Relaxed structures from a DFT study of P on C's site at the single Shockley stacking fault (4,2) on (0001) in SiC (P63mc)

They can include metastable forms and reference structures, such as a clean host or a free molecule. Learned potentials proposed many of the starting structures, and made any amorphous part.

A guest at one site (C143PSi144, charge +1), relaxed in r2SCAN:
288
Lattice="9.2357 -5.3322 0 0 10.6644 0 -1.5393 -0.8887 30.214" pbc="T T T"
C 4.617 -2.666 1.887
C 7.696 -2.666 1.888
C 0 0 1.888
C 3.079 0 1.888
C 6.157 0.001 1.887
C 1.539 2.666 1.888
C 4.618 2.666 1.888
C 7.697 2.666 1.887
C 0 5.331 1.887
C 3.079 5.331 1.887
C 6.158 5.333 1.887
C 1.539 7.998 1.888
Si 6.156 -3.554 2.505
Si 1.539 -0.889 2.505
Si 4.618 -0.889 2.505
Si 7.695 -0.888 2.505
Si 0 1.777 2.505
Si 3.079 1.777 2.505
Si 6.158 1.778 2.505
Si 1.539 4.444 2.505
Si 4.619 4.444 2.505
Si 7.696 4.443 2.505
Si 0 7.108 2.505
Si 3.079 7.108 2.505
C 6.155 -3.553 4.396
C 1.54 -0.889 4.398
C 4.618 -0.888 4.398
C 7.694 -0.887 4.396
C 0 1.778 4.398
C 3.08 1.778 4.398
C 6.16 1.779 4.396
C 1.54 4.444 4.398
C 4.621 4.445 4.396
C 7.697 4.444 4.398
C 0.001 7.107 4.396
C 3.079 7.107 4.396
Si 7.692 -4.441 5.012
Si 3.08 -1.782 5.012
Si 6.157 -1.777 5.018
Si 1.54 0.889 5.014
Si 4.623 0.891 5.012
Si 7.697 0.889 5.018
Si -0.003 3.558 5.012
Si 3.083 3.558 5.012
Si 6.158 3.556 5.018
Si 1.54 6.22 5.018
Si 4.618 6.221 5.018
Si 0 8.883 5.012
C 7.688 -4.44 6.903
C 3.081 -1.786 6.903
C 6.157 -1.777 6.914
C 1.54 0.889 6.917
C 4.627 0.892 6.903
C 7.697 0.889 6.914
C -0.007 3.561 6.903
C 3.086 3.561 6.903
C 6.158 3.556 6.914
C 1.54 6.221 6.914
C 4.618 6.221 6.914
C -0.001 8.878 6.903
Si 4.621 -2.668 7.539
Si 7.695 -2.665 7.535
Si -0.022 -0.012 7.503
Si 3.101 -0.012 7.503
Si 6.161 0 7.539
Si 1.54 2.692 7.503
Si 4.62 2.668 7.536
Si 7.695 2.664 7.539
Si -0.001 5.336 7.539
Si 3.08 5.336 7.539
Si 6.154 5.332 7.539
Si 1.54 7.997 7.536
C 4.619 -2.667 9.441
C 7.695 -2.664 9.44
C -0.029 -0.016 9.399
C 3.108 -0.016 9.399
C 6.159 0.001 9.441
C 1.54 2.7 9.399
C 4.62 2.668 9.44
C 7.696 2.665 9.441
C -0.001 5.334 9.441
C 3.08 5.334 9.441
C 6.156 5.333 9.441
C 1.54 7.996 9.44
Si 1.54 0.889 9.788
Si 7.686 -4.437 10.059
Si 3.079 -1.789 10.059
Si 6.154 -1.775 10.066
Si 4.629 0.895 10.059
Si 7.697 0.889 10.064
Si -0.01 3.562 10.059
Si 3.089 3.562 10.059
Si 6.161 3.557 10.066
Si 1.54 6.217 10.066
Si 4.618 6.222 10.064
Si 0 8.875 10.059
P 1.539 0.889 11.943
C 7.647 -4.442 11.961
C 3.102 -1.82 11.961
C 6.151 -1.773 11.96
C 4.667 0.891 11.961
C 7.696 0.889 11.957
C -0.026 3.597 11.961
C 3.104 3.597 11.961
C 6.163 3.559 11.96
C 1.539 6.214 11.96
C 4.618 6.221 11.957
C -0.023 8.844 11.961
Si 6.122 -3.546 12.597
Si 4.621 -0.89 12.602
Si 7.672 -0.863 12.596
Si 6.192 1.786 12.596
Si 1.539 4.448 12.602
Si 7.693 4.442 12.602
Si 4.643 4.47 12.596
Si -0.01 7.076 12.596
Si 3.088 7.076 12.596
Si 1.539 -1.124 12.679
Si -0.204 1.896 12.679
Si 3.283 1.896 12.679
C 6.15 -3.55 14.486
C 1.539 -0.918 14.525
C 4.616 -0.888 14.484
C 7.689 -0.885 14.486
C -0.026 1.792 14.526
C 3.104 1.792 14.525
C 6.163 1.782 14.486
C 1.539 4.443 14.484
C 4.624 4.447 14.486
C 7.697 4.444 14.484
C 0 7.102 14.486
C 3.077 7.102 14.486
Si 4.612 -2.667 15.121
Si 7.671 -2.652 15.149
Si -0.009 -0.005 15.127
Si 3.087 -0.005 15.127
Si 6.155 0.005 15.121
Si 1.539 2.676 15.127
Si 4.642 2.681 15.149
Si 7.701 2.665 15.121
Si -0.004 5.328 15.121
Si 3.081 5.328 15.121
Si 6.159 5.337 15.121
Si 1.539 7.97 15.149
C 4.614 -2.666 17.002
C 7.686 -2.661 17.018
C -0.001 0 17.004
C 3.078 0 17.004
C 6.154 0.002 17.002
C 1.538 2.666 17.004
C 4.626 2.671 17.018
C 7.698 2.667 17.002
C -0.001 5.329 17.002
C 3.078 5.329 17.002
C 6.158 5.334 17.002
C 1.538 7.988 17.018
Si 7.694 -4.443 17.644
Si 3.077 -1.78 17.644
Si 6.149 -1.774 17.647
Si 1.538 0.888 17.64
Si 4.618 0.89 17.644
Si 7.695 0.888 17.64
Si -0.003 3.555 17.644
Si 3.079 3.555 17.644
Si 6.163 3.559 17.647
Si 1.538 6.213 17.647
Si 4.617 6.221 17.64
Si -0.001 8.885 17.644
C 7.695 -4.444 19.528
C 3.077 -1.778 19.528
C 6.153 -1.776 19.531
C 1.538 0.888 19.526
C 4.617 0.888 19.528
C 7.695 0.888 19.527
C -0.001 3.554 19.528
C 3.078 3.554 19.528
C 6.159 3.556 19.531
C 1.538 6.217 19.531
C 4.617 6.22 19.527
C -0.001 8.886 19.528
Si 4.616 -2.667 20.157
Si 7.694 -2.666 20.156
Si -0.001 -0.001 20.156
Si 3.077 -0.001 20.156
Si 6.156 0 20.157
Si 1.538 2.665 20.156
Si 4.618 2.666 20.156
Si 7.696 2.665 20.157
Si -0.002 5.331 20.157
Si 3.078 5.331 20.157
Si 6.156 5.333 20.157
Si 1.538 7.996 20.156
C 4.616 -2.667 22.038
C 7.695 -2.667 22.037
C -0.001 -0.001 22.037
C 3.077 -0.001 22.037
C 6.156 0 22.038
C 1.538 2.665 22.037
C 4.617 2.665 22.037
C 7.696 2.665 22.038
C -0.002 5.331 22.038
C 3.078 5.331 22.038
C 6.156 5.332 22.038
C 1.538 7.997 22.037
Si 6.156 -3.555 22.671
Si 1.538 -0.89 22.67
Si 4.617 -0.889 22.67
Si 7.695 -0.89 22.671
Si -0.001 1.777 22.67
Si 3.078 1.777 22.67
Si 6.156 1.777 22.671
Si 1.538 4.442 22.67
Si 4.617 4.443 22.671
Si 7.695 4.443 22.67
Si -0.001 7.109 22.671
Si 3.077 7.109 22.671
C 6.156 -3.556 24.559
C 1.538 -0.89 24.559
C 4.617 -0.89 24.559
C 7.695 -0.89 24.559
C -0.001 1.777 24.559
C 3.078 1.777 24.559
C 6.156 1.777 24.559
C 1.538 4.442 24.559
C 4.617 4.443 24.559
C 7.695 4.443 24.559
C -0.001 7.109 24.559
C 3.077 7.109 24.559
Si 4.617 -2.667 25.184
Si 7.695 -2.667 25.184
Si -0.001 -0.001 25.184
Si 3.078 -0.001 25.183
Si 6.156 -0.001 25.184
Si 1.538 2.665 25.183
Si 4.617 2.665 25.184
Si 7.696 2.665 25.184
Si -0.001 5.331 25.184
Si 3.078 5.331 25.184
Si 6.156 5.331 25.184
Si 1.538 7.997 25.184
C 4.617 -2.667 27.069
C 7.696 -2.667 27.069
C -0.001 -0.001 27.069
C 3.078 -0.001 27.069
C 6.156 -0.001 27.069
C 1.539 2.665 27.069
C 4.617 2.665 27.069
C 7.696 2.665 27.069
C -0.001 5.331 27.069
C 3.078 5.331 27.069
C 6.156 5.332 27.069
C 1.539 7.998 27.069
Si 7.696 -4.444 27.693
Si 3.078 -1.778 27.693
Si 6.156 -1.778 27.693
Si 1.539 0.888 27.693
Si 4.617 0.888 27.693
Si 7.696 0.888 27.693
Si -0.001 3.554 27.693
Si 3.078 3.554 27.693
Si 6.157 3.554 27.693
Si 1.539 6.22 27.693
Si 4.617 6.22 27.693
Si -0.001 8.886 27.693
C 7.696 -4.444 29.58
C 3.078 -1.778 29.58
C 6.157 -1.778 29.58
C 1.539 0.888 29.58
C 4.618 0.888 29.58
C 7.696 0.888 29.58
C 0 3.554 29.58
C 3.078 3.554 29.58
C 6.157 3.554 29.58
C 1.539 6.22 29.58
C 4.617 6.221 29.58
C 0 8.886 29.58
Si 6.157 -3.555 30.207
Si -1.54 -0.889 30.207
Si 1.539 -0.889 30.207
Si 4.617 -0.889 30.207
Si 0 1.777 30.207
Si 3.078 1.777 30.207
Si 6.157 1.777 30.207
Si -1.54 4.443 30.207
Si 1.539 4.443 30.207
Si 4.618 4.443 30.207
Si 0 7.109 30.207
Si 3.078 7.109 30.207

A guest at one site (C143PSi144, charge +1), relaxed in r2SCAN:
288
Lattice="9.2357 -5.3322 0 0 10.6644 0 -1.5393 -0.8887 30.214" pbc="T T T"
Si 7.661 -2.66 0.007
Si 6.16 -0.002 0.018
Si 9.212 0.027 0.007
Si 7.732 2.672 0.007
Si 3.078 5.335 0.018
Si 9.233 5.33 0.018
Si 6.18 5.359 0.007
Si 1.527 7.964 0.007
Si 4.63 7.964 0.007
Si 3.078 -0.238 0.089
Si 1.333 2.784 0.089
Si 4.823 2.784 0.089
C 4.619 -2.673 1.902
C 7.69 -2.664 1.902
C 0.004 0.002 1.908
C 3.079 -0.031 1.94
C 6.154 0.002 1.908
C 1.512 2.682 1.94
C 4.645 2.682 1.94
C 7.703 2.668 1.902
C -0.005 5.336 1.902
C 3.079 5.328 1.908
C 6.162 5.337 1.902
C 1.538 7.992 1.902
Si 6.157 -3.555 2.54
Si 7.695 -0.888 2.538
Si 3.079 1.777 2.527
Si 7.698 4.444 2.538
Si 0 7.109 2.54
Si 3.079 7.108 2.538
Si 1.527 -0.903 2.556
Si 4.63 -0.903 2.556
Si -0.019 1.774 2.556
Si 6.176 1.774 2.556
Si 1.533 4.461 2.556
Si 4.624 4.461 2.556
C 6.157 -3.555 4.421
C 1.535 -0.892 4.429
C 4.622 -0.892 4.429
C 7.697 -0.889 4.419
C -0.005 1.776 4.429
C 3.079 1.778 4.408
C 6.163 1.776 4.429
C 1.538 4.449 4.429
C 4.619 4.449 4.429
C 7.696 4.443 4.419
C 0 7.11 4.421
C 3.079 7.111 4.419
Si 7.693 -4.445 5.057
Si 3.079 -1.779 5.056
Si 6.161 -1.779 5.057
Si 1.538 0.888 5.052
Si 4.62 0.888 5.052
Si 7.7 0.887 5.057
Si -0.001 3.556 5.056
Si 3.079 3.557 5.052
Si 6.159 3.556 5.056
Si 1.54 6.225 5.057
Si 4.618 6.225 5.057
Si -0.003 8.885 5.057
C 7.696 -4.444 6.935
C 3.079 -1.777 6.934
C 6.159 -1.777 6.935
C 1.54 0.89 6.931
C 4.618 0.89 6.931
C 7.698 0.888 6.935
C 0 3.556 6.934
C 3.079 3.555 6.931
C 6.158 3.556 6.934
C 1.54 6.223 6.935
C 4.618 6.223 6.935
C -0.001 8.887 6.935
Si 4.619 -2.665 7.57
Si 7.697 -2.666 7.57
Si 0 0.001 7.568
Si 3.079 0.001 7.568
Si 6.158 0.001 7.568
Si 1.54 2.667 7.568
Si 4.618 2.667 7.568
Si 7.697 2.666 7.57
Si 0.001 5.333 7.57
Si 3.079 5.333 7.568
Si 6.157 5.333 7.57
Si 1.54 8 7.57
C 4.619 -2.665 9.456
C 7.697 -2.665 9.456
C 0.001 0.001 9.455
C 3.079 0.001 9.455
C 6.158 0.001 9.455
C 1.54 2.667 9.455
C 4.618 2.667 9.455
C 7.697 2.667 9.456
C 0.001 5.333 9.456
C 3.079 5.333 9.455
C 6.158 5.333 9.456
C 1.54 8 9.456
Si 7.697 -4.443 10.082
Si 3.079 -1.776 10.082
Si 6.158 -1.776 10.082
Si 1.54 0.89 10.082
Si 4.618 0.89 10.082
Si 7.697 0.89 10.082
Si 0.001 3.556 10.082
Si 3.079 3.556 10.082
Si 6.158 3.556 10.082
Si 1.54 6.222 10.082
Si 4.618 6.222 10.082
Si 0.001 8.888 10.082
C 7.697 -4.443 11.965
C 3.079 -1.776 11.965
C 6.158 -1.776 11.965
C 1.54 0.89 11.965
C 4.619 0.89 11.965
C 7.697 0.89 11.965
C 0.001 3.556 11.965
C 3.079 3.556 11.965
C 6.158 3.556 11.965
C 1.54 6.222 11.965
C 4.619 6.222 11.965
C 0.001 8.888 11.965
Si 6.158 -3.554 12.591
Si 1.54 -0.888 12.592
Si 4.619 -0.888 12.591
Si 7.697 -0.888 12.592
Si 0.001 1.778 12.592
Si 3.079 1.778 12.591
Si 6.158 1.778 12.591
Si 1.54 4.444 12.591
Si 4.619 4.444 12.591
Si 7.697 4.444 12.592
Si 0.001 7.111 12.591
Si 3.079 7.111 12.592
C 6.158 -3.554 14.477
C 1.54 -0.888 14.477
C 4.619 -0.888 14.477
C 7.697 -0.888 14.477
C 0.001 1.778 14.477
C 3.079 1.778 14.477
C 6.158 1.778 14.477
C 1.54 4.444 14.477
C 4.619 4.444 14.477
C 7.697 4.444 14.477
C 0.001 7.11 14.477
C 3.079 7.111 14.477
Si 4.619 -2.665 15.1
Si 7.697 -2.665 15.101
Si 0.001 0.001 15.101
Si 3.079 0.001 15.101
Si 6.158 0.001 15.1
Si 1.54 2.667 15.101
Si 4.619 2.667 15.101
Si 7.697 2.667 15.1
Si 0.001 5.333 15.1
Si 3.079 5.333 15.101
Si 6.158 5.333 15.1
Si 1.54 7.999 15.101
C 4.618 -2.665 16.987
C 7.697 -2.665 16.988
C 0.001 0.001 16.988
C 3.079 0.001 16.988
C 6.158 0.001 16.987
C 1.54 2.667 16.988
C 4.619 2.667 16.988
C 7.697 2.667 16.987
C 0.001 5.333 16.987
C 3.079 5.333 16.987
C 6.158 5.333 16.987
C 1.54 7.999 16.988
Si 7.697 -4.443 17.615
Si 3.079 -1.777 17.615
Si 6.158 -1.777 17.614
Si 1.54 0.889 17.615
Si 4.619 0.889 17.615
Si 7.697 0.889 17.613
Si 0 3.555 17.615
Si 3.079 3.555 17.615
Si 6.158 3.555 17.614
Si 1.54 6.221 17.614
Si 4.618 6.221 17.613
Si 0.001 8.887 17.615
C 7.696 -4.443 19.509
C 3.079 -1.778 19.509
C 6.157 -1.777 19.509
C 1.54 0.889 19.51
C 4.619 0.889 19.509
C 7.697 0.889 19.507
C 0 3.555 19.509
C 3.079 3.555 19.509
C 6.158 3.555 19.509
C 1.54 6.221 19.509
C 4.618 6.221 19.507
C 0 8.887 19.509
Si 4.618 -2.667 20.126
Si 7.696 -2.665 20.127
Si 0 0 20.126
Si 3.079 0 20.126
Si 6.159 0.001 20.126
Si 1.54 2.667 20.126
Si 4.619 2.667 20.127
Si 7.697 2.665 20.126
Si -0.001 5.333 20.126
Si 3.08 5.333 20.126
Si 6.156 5.333 20.126
Si 1.54 7.997 20.127
C 4.619 -2.669 22.016
C 7.695 -2.666 22.018
C -0.002 -0.001 22.018
C 3.08 -0.001 22.018
C 6.16 0 22.016
C 1.539 2.668 22.018
C 4.619 2.667 22.018
C 7.696 2.663 22.016
C -0.002 5.334 22.016
C 3.08 5.334 22.016
C 6.155 5.332 22.016
C 1.539 7.996 22.018
Si 6.157 -3.556 22.644
Si 1.539 -0.891 22.637
Si 4.624 -0.893 22.635
Si 7.697 -0.889 22.644
Si -0.002 1.778 22.637
Si 3.081 1.778 22.637
Si 6.157 1.776 22.644
Si 4.617 4.444 22.644
Si 7.69 4.44 22.635
Si 1.539 4.45 22.635
Si -0.001 7.11 22.644
Si 3.079 7.11 22.644
C 6.158 -3.558 24.545
C 1.539 -0.891 24.536
C 4.631 -0.897 24.529
C 7.699 -0.889 24.545
C -0.002 1.778 24.536
C 3.08 1.778 24.536
C 6.156 1.774 24.545
C 4.615 4.443 24.545
C 7.683 4.435 24.529
C 1.539 4.458 24.529
C -0.002 7.111 24.545
C 3.08 7.111 24.545
Si -0.02 -0.012 25.123
Si 3.098 -0.012 25.123
Si 1.539 2.688 25.123
Si 4.621 -2.669 25.162
Si 7.695 -2.666 25.162
Si 6.16 -0.002 25.162
Si 4.619 2.666 25.162
Si 7.693 2.663 25.162
Si 0 5.335 25.162
Si 3.079 5.335 25.162
Si 6.154 5.33 25.162
Si 1.539 7.996 25.162
C -0.028 -0.017 27.015
C 3.106 -0.017 27.015
C 1.539 2.697 27.015
C 4.62 -2.667 27.059
C 7.694 -2.666 27.061
C 6.158 -0.002 27.059
C 4.62 2.667 27.061
C 7.694 2.665 27.059
C 0 5.334 27.059
C 3.078 5.334 27.059
C 6.155 5.33 27.059
C 1.539 7.995 27.061
Si 1.539 0.888 27.42
Si 7.686 -4.439 27.679
Si 3.079 -1.79 27.679
Si 6.154 -1.776 27.689
Si 4.628 0.893 27.679
Si 7.696 0.888 27.682
Si -0.01 3.56 27.679
Si 3.088 3.56 27.679
Si 6.16 3.556 27.689
Si 1.539 6.216 27.689
Si 4.618 6.22 27.682
Si -0.001 8.875 27.679
C 7.647 -4.443 29.582
C 3.102 -1.821 29.582
C 6.151 -1.774 29.585
P 1.539 0.888 29.566
C 4.667 0.889 29.582
C 7.696 0.888 29.575
C -0.025 3.597 29.582
C 3.104 3.597 29.582
C 6.163 3.558 29.585
C 1.539 6.213 29.585
C 4.618 6.22 29.575
C -0.024 8.844 29.582

A guest at one site (C143PSi144, charge +1), relaxed in r2SCAN:
288
Lattice="9.2357 -5.3322 0 0 10.6644 0 -1.5393 -0.8887 30.214" pbc="T T T"
C 4.626 -2.67 1.894
C 7.677 -2.621 1.893
P 0.001 0.001 1.892
C 3.128 -0.004 1.893
C 6.158 0.001 1.889
C 7.668 2.627 1.893
C 1.56 2.711 1.893
C 4.611 2.662 1.894
C 0.001 5.342 1.894
C 3.079 5.333 1.889
C 6.109 5.328 1.893
C 1.569 7.959 1.893
Si 6.157 -3.554 2.53
Si 4.654 -0.898 2.528
Si 7.688 -0.852 2.528
Si 3.08 1.778 2.53
Si 6.131 1.752 2.528
Si 4.583 4.434 2.528
Si 1.549 4.48 2.528
Si 0.001 7.109 2.53
Si 3.106 7.085 2.528
Si 1.748 -1.008 2.615
Si 0.001 2.018 2.615
Si 7.49 4.324 2.615
C 6.16 -3.555 4.414
C 4.625 -0.893 4.417
C 7.698 -0.88 4.417
C 3.078 1.777 4.414
C 6.151 1.774 4.417
C 4.612 4.439 4.417
C 1.539 4.452 4.417
C 0.001 7.112 4.414
C 3.087 7.107 4.417
C 1.566 -0.904 4.46
C 0.001 1.808 4.46
C 7.671 4.429 4.46
Si 7.688 -4.438 5.06
Si 3.105 -1.792 5.082
Si 6.164 -1.777 5.053
Si 1.55 0.894 5.06
Si 4.616 0.884 5.053
Si 7.694 0.894 5.053
Si 6.132 3.54 5.082
Si 0.001 3.585 5.082
Si 3.074 3.556 5.053
Si 1.543 6.226 5.053
Si 4.621 6.216 5.053
Si 0.001 8.876 5.06
C 7.697 -4.443 6.936
C 6.161 -1.778 6.933
C 1.54 0.889 6.936
C 4.616 0.887 6.933
C 7.697 0.892 6.933
C 3.076 3.554 6.933
C 1.541 6.224 6.933
C 4.621 6.219 6.933
C 0.001 8.887 6.936
C 3.089 -1.783 6.95
C 6.148 3.549 6.95
C 0.001 3.566 6.95
Si 4.626 -2.67 7.579
Si 7.697 -2.664 7.576
Si 0.001 0 7.572
Si 3.081 -0.001 7.576
Si 6.158 0 7.571
Si 1.54 2.668 7.576
Si 4.611 2.662 7.579
Si 7.695 2.665 7.576
Si 0.001 5.341 7.579
Si 3.079 5.332 7.571
Si 6.156 5.331 7.576
Si 1.542 7.998 7.576
C 4.621 -2.668 9.462
C 7.697 -2.666 9.46
C 0.001 0 9.458
C 3.079 0 9.46
C 6.158 0 9.458
C 1.539 2.666 9.46
C 4.615 2.664 9.462
C 7.697 2.666 9.46
C 0 5.336 9.462
C 3.079 5.332 9.458
C 6.158 5.332 9.46
C 1.54 7.998 9.46
Si 7.697 -4.444 10.088
Si 3.08 -1.778 10.088
Si 6.159 -1.777 10.089
Si 1.54 0.888 10.088
Si 4.618 0.887 10.089
Si 7.696 0.889 10.089
Si 0 3.556 10.088
Si 3.078 3.555 10.089
Si 6.156 3.554 10.088
Si 1.54 6.222 10.089
Si 4.619 6.22 10.089
Si 0 8.887 10.088
C 7.697 -4.444 11.969
C 3.079 -1.778 11.969
C 6.158 -1.777 11.97
C 1.539 0.888 11.969
C 4.618 0.888 11.97
C 7.696 0.889 11.97
C 0 3.555 11.969
C 3.078 3.555 11.97
C 6.157 3.554 11.969
C 1.54 6.221 11.97
C 4.618 6.22 11.97
C 0 8.887 11.969
Si 6.157 -3.555 12.598
Si 1.54 -0.889 12.598
Si 4.618 -0.889 12.598
Si 7.697 -0.889 12.598
Si 0 1.777 12.598
Si 3.079 1.777 12.598
Si 6.157 1.777 12.598
Si 1.539 4.444 12.598
Si 4.618 4.443 12.598
Si 7.696 4.443 12.598
Si 0 7.11 12.598
Si 3.079 7.109 12.598
C 6.157 -3.555 14.481
C 1.539 -0.889 14.481
C 4.618 -0.889 14.482
C 7.697 -0.889 14.482
C 0 1.777 14.481
C 3.079 1.777 14.481
C 6.157 1.777 14.482
C 1.539 4.443 14.482
C 4.618 4.443 14.482
C 7.696 4.443 14.481
C 0 7.11 14.481
C 3.079 7.109 14.482
Si 4.618 -2.666 15.107
Si 7.696 -2.666 15.107
Si 0 0 15.107
Si 3.079 0 15.107
Si 6.157 0 15.107
Si 1.539 2.666 15.107
Si 4.618 2.666 15.107
Si 7.696 2.666 15.107
Si 0 5.332 15.107
Si 3.079 5.332 15.107
Si 6.157 5.332 15.107
Si 1.539 7.998 15.107
C 4.618 -2.666 16.992
C 7.696 -2.666 16.992
C 0 0 16.992
C 3.079 0 16.992
C 6.157 0 16.992
C 1.539 2.666 16.992
C 4.618 2.666 16.992
C 7.696 2.666 16.992
C 0 5.332 16.992
C 3.079 5.332 16.992
C 6.157 5.332 16.992
C 1.539 7.998 16.992
Si 7.696 -4.443 17.621
Si 3.079 -1.777 17.621
Si 6.157 -1.777 17.621
Si 1.539 0.889 17.621
Si 4.618 0.889 17.621
Si 7.696 0.889 17.621
Si 0 3.555 17.621
Si 3.078 3.555 17.621
Si 6.157 3.555 17.621
Si 1.539 6.221 17.621
Si 4.618 6.221 17.621
Si 0 8.887 17.621
C 7.696 -4.443 19.514
C 3.079 -1.777 19.513
C 6.157 -1.777 19.513
C 1.539 0.889 19.513
C 4.618 0.889 19.513
C 7.696 0.889 19.514
C 0 3.555 19.513
C 3.078 3.555 19.513
C 6.157 3.555 19.514
C 1.539 6.221 19.513
C 4.618 6.221 19.514
C 0 8.887 19.513
Si 4.618 -2.665 20.133
Si 7.696 -2.665 20.133
Si 0 0 20.133
Si 3.079 0 20.133
Si 6.157 0 20.133
Si 1.539 2.667 20.133
Si 4.618 2.666 20.133
Si 7.696 2.666 20.133
Si 0 5.332 20.133
Si 3.078 5.332 20.133
Si 6.157 5.333 20.133
Si 1.54 7.999 20.133
C 4.618 -2.665 22.021
C 7.696 -2.664 22.022
C 0 0.001 22.022
C 3.079 0 22.021
C 6.156 0 22.021
C 1.539 2.667 22.021
C 4.617 2.666 22.022
C 7.696 2.666 22.022
C 0.001 5.333 22.021
C 3.078 5.332 22.021
C 6.157 5.333 22.022
C 1.54 7.998 22.022
Si 6.157 -3.553 22.646
Si 1.54 -0.888 22.646
Si 4.618 -0.888 22.649
Si 7.696 -0.886 22.646
Si 0 1.779 22.646
Si 3.077 1.777 22.646
Si 6.157 1.777 22.646
Si 1.539 4.444 22.649
Si 4.617 4.444 22.646
Si 7.696 4.444 22.646
Si 0.001 7.11 22.646
Si 3.081 7.109 22.646
C 6.158 -3.552 24.542
C 1.541 -0.889 24.542
C 4.618 -0.888 24.548
C 7.697 -0.883 24.542
C 0 1.78 24.542
C 3.074 1.775 24.542
C 6.155 1.778 24.542
C 1.54 4.444 24.548
C 4.617 4.443 24.542
C 7.697 4.444 24.542
C 0.002 7.11 24.542
C 3.083 7.108 24.542
Si 4.62 -2.666 25.164
Si 7.697 -2.658 25.153
Si 0.002 0.002 25.154
Si 3.077 0 25.164
Si 6.157 0.002 25.164
Si 1.538 2.666 25.164
Si 4.612 2.663 25.153
Si 7.697 2.665 25.154
Si 0.001 5.335 25.164
Si 3.08 5.332 25.164
Si 6.156 5.334 25.154
Si 1.546 7.995 25.153
C 7.697 -2.65 27.042
C 0.002 0.002 27.048
C 4.605 2.659 27.042
C 7.697 2.666 27.048
C 6.156 5.334 27.048
C 1.553 7.992 27.042
C 4.622 -2.666 27.06
C 3.076 -0.002 27.06
C 6.157 0.004 27.06
C 1.536 2.666 27.06
C 0.001 5.337 27.06
C 3.082 5.331 27.06
Si 7.697 -4.421 27.639
Si 6.139 3.545 27.639
Si 0.019 8.877 27.639
Si 3.083 -1.779 27.677
Si 6.158 -1.772 27.677
Si 1.538 0.889 27.68
Si 4.614 0.887 27.677
Si 7.697 0.891 27.68
Si 0 3.56 27.677
Si 3.075 3.553 27.677
Si 1.544 6.22 27.677
Si 4.62 6.221 27.68
C 7.697 -4.413 29.528
C 6.132 3.541 29.528
C 0.027 8.873 29.528
C 3.083 -1.781 29.574
C 6.16 -1.772 29.574
C 1.536 0.887 29.582
C 4.613 0.889 29.574
C 7.697 0.894 29.582
C -0.001 3.561 29.574
C 3.076 3.551 29.574
C 1.545 6.221 29.574
C 4.623 6.219 29.582
Si 7.697 4.444 29.946
Si 3.082 -3.556 30.208
Si 6.157 -3.544 30.199
Si 1.549 -0.892 30.199
Si 4.618 -0.888 30.203
Si 0.002 1.788 30.199
Si 3.076 1.776 30.208
Si 6.15 1.772 30.199
Si -1.539 4.448 30.208
Si 1.54 4.444 30.203
Si 4.609 4.44 30.199
Si 0.009 7.105 30.199
